Relaxed surfaces of DyVO4 (I41/amd)

Miller indices refer to the conventional cell with roughly a = 7.1 Å, c = 6.3 Å. A slab's termination, or an adsorbate's site, needn't be the most stable one. Unless it was free, the lattice is the bulk crystal's, which may come from another functional.

A (100) slab with H2O added as an adsorbate (Dy6H2O25V6), relaxed in r2SCAN with the first 12 atoms held:
39
Lattice="6.2694 0 0 0 7.122 0 0 0 25.0834" pbc="T T F"
O 2.747 1.781 6.479
O 3.514 5.343 6.48
O 5.043 0.477 7.619
O 5.043 3.085 7.617
O 1.218 4.039 7.617
O 1.218 6.647 7.619
V 3.901 1.781 7.669
V 2.36 5.343 7.669
Dy 0.816 1.782 7.802
Dy 5.445 5.342 7.802
O 2.848 1.782 9.05
O 3.412 5.341 9.05
O 0.32 1.804 9.983
O 5.942 5.346 9.982
O 4.406 0.483 11.294
Dy 2.367 1.798 11.292
V 5.485 1.799 11.292
O 4.394 3.11 11.301
O 1.863 4.048 11.3
V 0.777 5.358 11.286
Dy 3.891 5.359 11.289
O 1.852 6.672 11.279
O 0.309 1.797 12.597
O 5.946 5.366 12.595
O 2.828 1.785 13.544
O 3.412 5.395 13.539
Dy 0.816 1.815 14.816
Dy 5.468 5.367 14.765
O 5.059 0.503 14.931
V 3.927 1.809 14.881
O 5.037 3.127 14.862
V 2.383 5.378 14.931
O 1.249 4.072 14.975
O 1.233 6.674 15.008
O 2.852 1.822 16.15
O 3.553 5.363 16.118
O 0.465 1.894 17.219
H 1.405 1.78 17.442
H 6.216 1.299 17.767

A (100) slab with H2O added as an adsorbate (Dy6H2O25V6), relaxed in r2SCAN with the first 12 atoms held:
39
Lattice="6.2694 0 0 0 7.122 0 0 0 25.0834" pbc="T T F"
O 2.747 1.781 6.479
O 3.514 5.343 6.48
O 5.043 0.477 7.619
O 5.043 3.085 7.617
O 1.218 4.039 7.617
O 1.218 6.647 7.619
V 3.901 1.781 7.669
V 2.36 5.343 7.669
Dy 0.816 1.782 7.802
Dy 5.445 5.342 7.802
O 2.848 1.782 9.05
O 3.412 5.341 9.05
O 0.32 1.785 9.984
O 5.942 5.338 9.981
O 4.401 0.466 11.29
Dy 2.368 1.782 11.293
V 5.486 1.779 11.292
O 4.401 3.093 11.303
O 1.858 4.031 11.296
V 0.777 5.343 11.285
Dy 3.891 5.34 11.289
O 1.858 6.654 11.281
O 0.31 1.77 12.597
O 5.947 5.352 12.594
O 2.832 1.766 13.544
O 3.412 5.362 13.54
Dy 0.817 1.79 14.821
Dy 5.47 5.343 14.762
O 5.054 0.474 14.929
V 3.929 1.784 14.882
O 5.045 3.098 14.872
V 2.384 5.348 14.932
O 1.244 4.045 14.973
O 1.24 6.647 15.012
O 2.85 1.795 16.149
O 3.555 5.341 16.117
O 0.465 1.794 17.221
H 1.405 1.66 17.432
H 6.227 1.104 17.658

A (100) slab with NH3 added as an adsorbate (Dy6H3NO24V6), relaxed in r2SCAN with the first 12 atoms held:
40
Lattice="6.2694 0 0 0 7.122 0 0 0 25.0834" pbc="T T F"
O 2.747 1.781 6.479
O 3.514 5.343 6.48
O 5.043 0.477 7.619
O 5.043 3.085 7.617
O 1.218 4.039 7.617
O 1.218 6.647 7.619
V 3.901 1.781 7.669
V 2.36 5.343 7.669
Dy 0.816 1.782 7.802
Dy 5.445 5.342 7.802
O 2.848 1.782 9.05
O 3.412 5.341 9.05
O 0.32 1.783 9.984
O 5.941 5.338 9.981
O 4.405 0.464 11.298
Dy 2.365 1.781 11.29
V 5.485 1.782 11.293
O 4.394 3.094 11.296
O 1.863 4.032 11.287
V 0.776 5.339 11.284
Dy 3.888 5.341 11.291
O 1.851 6.654 11.29
O 0.305 1.789 12.599
O 5.945 5.333 12.594
O 2.826 1.783 13.531
O 3.401 5.336 13.552
Dy 0.831 1.784 14.836
Dy 5.474 5.34 14.756
O 5.056 0.462 14.874
V 3.936 1.78 14.859
O 5.054 3.098 14.893
O 1.255 4.041 15.037
V 2.392 5.344 14.955
O 1.238 6.637 15.021
O 2.876 1.768 16.134
O 3.573 5.354 16.136
N 0.278 1.707 17.279
H 5.582 1.515 17.52
H 0.868 0.98 17.666
H 0.554 2.571 17.731

A (100) slab with NH3 added as an adsorbate (Dy6H3NO24V6), relaxed in r2SCAN with the first 12 atoms held:
40
Lattice="6.2694 0 0 0 7.122 0 0 0 25.0834" pbc="T T F"
O 2.747 1.781 6.479
O 3.514 5.343 6.48
O 5.043 0.477 7.619
O 5.043 3.085 7.617
O 1.218 4.039 7.617
O 1.218 6.647 7.619
V 3.901 1.781 7.669
V 2.36 5.343 7.669
Dy 0.816 1.782 7.802
Dy 5.445 5.342 7.802
O 2.848 1.782 9.05
O 3.412 5.341 9.05
O 0.321 1.785 9.986
O 5.943 5.337 9.981
O 4.406 0.465 11.298
Dy 2.366 1.782 11.291
V 5.487 1.782 11.297
O 4.395 3.094 11.3
O 1.864 4.032 11.289
V 0.778 5.34 11.283
Dy 3.89 5.341 11.291
O 1.853 6.654 11.287
O 0.306 1.784 12.604
O 5.944 5.336 12.592
O 2.829 1.775 13.535
O 3.401 5.34 13.552
Dy 0.833 1.778 14.845
Dy 5.478 5.334 14.753
O 5.058 0.457 14.881
V 3.939 1.777 14.859
O 5.057 3.094 14.885
O 1.258 4.036 15.031
V 2.395 5.339 14.957
O 1.24 6.632 15.028
O 2.878 1.774 16.133
O 3.578 5.339 16.135
N 0.267 1.708 17.3
H 5.829 1.024 17.547
H 1.149 1.446 17.733
H 6.245 2.593 17.697

A (100) slab with NH3 added as an adsorbate (Dy6H3NO24V6), relaxed in r2SCAN with the first 12 atoms held:
40
Lattice="6.2694 0 0 0 7.122 0 0 0 25.0834" pbc="T T F"
O 2.747 1.781 6.479
O 3.514 5.343 6.48
O 5.043 0.477 7.619
O 5.043 3.085 7.617
O 1.218 4.039 7.617
O 1.218 6.647 7.619
V 3.901 1.781 7.669
V 2.36 5.343 7.669
Dy 0.816 1.782 7.802
Dy 5.445 5.342 7.802
O 2.848 1.782 9.05
O 3.412 5.341 9.05
O 0.32 1.782 9.984
O 5.941 5.342 9.982
O 4.4 0.466 11.297
Dy 2.365 1.782 11.289
V 5.485 1.781 11.293
O 4.399 3.096 11.298
O 1.858 4.032 11.289
V 0.777 5.343 11.285
Dy 3.889 5.342 11.291
O 1.857 6.653 11.289
O 0.306 1.781 12.599
O 5.945 5.343 12.595
O 2.827 1.782 13.531
O 3.403 5.342 13.553
Dy 0.834 1.781 14.835
Dy 5.475 5.342 14.757
O 5.058 0.463 14.884
V 3.939 1.781 14.858
O 5.058 3.099 14.885
O 1.248 4.044 15.032
V 2.393 5.342 14.956
O 1.248 6.64 15.031
O 2.879 1.78 16.132
O 3.572 5.343 16.137
N 0.303 1.778 17.284
H 5.599 1.756 17.564
H 0.776 0.978 17.688
H 0.738 2.6 17.688
